Relaxed surfaces of Ga3Ti7Rh10 (Cm)

Miller indices refer to the conventional cell with roughly a = 8.8 Å, b = 5.8 Å, c = 11.5 Å, beta = 105.1°. A slab's termination, or an adsorbate's site, needn't be the most stable one. Unless it was free, the lattice is the bulk crystal's, which may come from another functional.

A (001) slab with O added as an adsorbate (3 Ga, 1 O, 10 Rh and 7 Ti atoms), relaxed in RPBE with the first 12 atoms held:
21
Lattice="5.3826 0 0 -2.123 4.9463 0 0 0 23.7399" pbc="T T F"
Ga 4.767 0.406 5.921
Rh 2.06 0.403 6.244
Ti 0.97 2.908 6.159
Rh 3.701 2.895 6.244
Ti -1.075 4.256 8.236
Ga 2.701 1.767 8.342
Rh 0.014 1.764 8.374
Rh 1.645 4.238 8.374
Rh 1.912 0.502 10.487
Rh 3.552 2.991 10.487
Ti 4.631 0.496 10.646
Ti 0.911 2.947 10.634
Rh 0.278 1.609 12.832
Ti 2.978 1.577 12.846
Rh 1.964 3.98 12.897
Ti -0.804 4.083 12.865
Rh 2.231 0.323 14.833
Rh 4.009 2.703 14.926
Ga 4.982 0.307 15.197
Ti 1.25 2.759 15.277
O 2.465 3.555 16.355

A (001) slab with O added as an adsorbate (3 Ga, 1 O, 10 Rh and 7 Ti atoms), relaxed in RPBE with the first 12 atoms held:
21
Lattice="5.3826 0 0 -2.123 4.9463 0 0 0 23.7399" pbc="T T F"
Ga 4.767 0.406 5.921
Rh 2.06 0.403 6.244
Ti 0.97 2.908 6.159
Rh 3.701 2.895 6.244
Ti -1.075 4.256 8.236
Ga 2.701 1.767 8.342
Rh 0.014 1.764 8.374
Rh 1.645 4.238 8.374
Rh 1.912 0.502 10.487
Rh 3.552 2.991 10.487
Ti 4.631 0.496 10.646
Ti 0.911 2.947 10.634
Rh 0.208 1.642 12.738
Rh 1.833 4.108 12.738
Ti 2.881 1.648 12.932
Ti -0.901 4.141 12.903
Rh 2.146 0.347 14.879
Rh 3.787 2.837 14.879
Ga 4.833 0.362 15.085
Ti 1.083 2.833 15.576
O 1.037 2.864 17.204

A (001) slab with O added as an adsorbate (3 Ga, 1 O, 10 Rh and 7 Ti atoms), relaxed in RPBE with the first 12 atoms held:
21
Lattice="5.3826 0 0 -2.123 4.9463 0 0 0 23.7399" pbc="T T F"
Ga 4.936 0.294 5.998
Ti 1.161 2.782 6.103
Rh 2.243 0.299 6.318
Rh 3.869 2.767 6.318
Rh 0.376 1.568 8.347
Rh 1.967 3.982 8.347
Ti 3.044 1.541 8.37
Ti -0.787 4.066 8.371
Ti 4.631 0.496 10.593
Ti 0.911 2.947 10.606
Rh 1.912 0.502 10.753
Rh 3.552 2.991 10.753
Rh 0.006 1.759 12.819
Ga 2.683 1.787 12.879
Rh 1.635 4.24 12.872
Ti -1.058 4.228 12.989
Rh 1.959 0.47 14.921
Rh 3.763 2.822 14.987
Ti 0.977 2.932 15.247
Ga 4.748 0.429 15.261
O 2.144 3.705 16.385

A (001) slab with OH added as an adsorbate (3 Ga, 1 H, 1 O, 10 Rh and 7 Ti atoms), relaxed in RPBE with the first 12 atoms held:
22
Lattice="5.3826 0 0 -2.123 4.9463 0 0 0 23.7399" pbc="T T F"
Ga 4.767 0.406 5.921
Rh 2.06 0.403 6.244
Ti 0.97 2.908 6.159
Rh 3.701 2.895 6.244
Ti -1.075 4.256 8.236
Ga 2.701 1.767 8.342
Rh 0.014 1.764 8.374
Rh 1.645 4.238 8.374
Rh 1.912 0.502 10.487
Rh 3.552 2.991 10.487
Ti 4.631 0.496 10.646
Ti 0.911 2.947 10.634
Rh 0.255 1.63 12.797
Rh 1.862 4.067 12.798
Ti 2.905 1.632 12.885
Ti -0.86 4.114 12.878
Rh 2.163 0.345 14.877
Rh 3.797 2.823 14.877
Ga 4.856 0.348 15.083
Ti 1.093 2.828 15.512
O 0.995 2.894 17.324
H 0.401 3.301 17.97

A (001) slab with OH added as an adsorbate (3 Ga, 1 H, 1 O, 10 Rh and 7 Ti atoms), relaxed in RPBE with the first 12 atoms held:
22
Lattice="5.3826 0 0 -2.123 4.9463 0 0 0 23.7399" pbc="T T F"
Ga 4.936 0.294 5.998
Ti 1.161 2.782 6.103
Rh 2.243 0.299 6.318
Rh 3.869 2.767 6.318
Rh 0.376 1.568 8.347
Rh 1.967 3.982 8.347
Ti 3.044 1.541 8.37
Ti -0.787 4.066 8.371
Ti 4.631 0.496 10.593
Ti 0.911 2.947 10.606
Rh 1.912 0.502 10.753
Rh 3.552 2.991 10.753
Rh 0.014 1.773 12.809
Rh 1.636 4.234 12.807
Ga 2.681 1.78 12.895
Ti -1.046 4.236 12.993
Rh 1.928 0.491 14.958
Rh 3.567 2.982 14.958
Ga 4.647 0.485 15.127
Ti 0.824 3.003 15.544
O 0.804 3.02 17.361
H 0.187 3.432 17.983

A (001) slab (3 Ga, 10 Rh and 7 Ti atoms), relaxed in RPBE with the first 12 atoms held:
20
Lattice="5.3826 0 0 -2.123 4.9463 0 0 0 23.7399" pbc="T T F"
Ga 4.767 0.406 5.921
Rh 2.06 0.403 6.244
Ti 0.97 2.908 6.159
Rh 3.701 2.895 6.244
Ti -1.075 4.256 8.236
Ga 2.701 1.767 8.342
Rh 0.014 1.764 8.374
Rh 1.645 4.238 8.374
Rh 1.912 0.502 10.487
Rh 3.552 2.991 10.487
Ti 4.631 0.496 10.646
Ti 0.911 2.947 10.634
Ti 3.045 1.54 12.869
Rh 0.38 1.567 12.901
Rh 1.97 3.979 12.901
Ti -0.782 4.063 12.874
Rh 2.25 0.295 14.927
Rh 3.876 2.762 14.927
Ti 1.167 2.778 15.143
Ga 4.944 0.289 15.236
